Relaxed crystal structures

CsRuO4 (I41/a), relaxed in PBE:
{"group": "I4_1/a", "origin": 2, "cell": {"a": 6.069, "c": 14.698}, "sites": [["Cs", "4b", 0, 0.25, 0.625], ["Ru", "4a", 0, 0.25, 0.125], ["O", "16f", 0.0676, 0.0235, 0.1918]]}

CsMnO4 (I41/amd), relaxed in PBE:
{"group": "I4_1/amd", "origin": 2, "cell": {"a": 5.725, "c": 15.18}, "sites": [["Cs", "4a", 0, 0.75, 0.125], ["Mn", "4b", 0, 0.25, 0.375], ["O", "16h", 0, 0.0192, 0.3141]]}
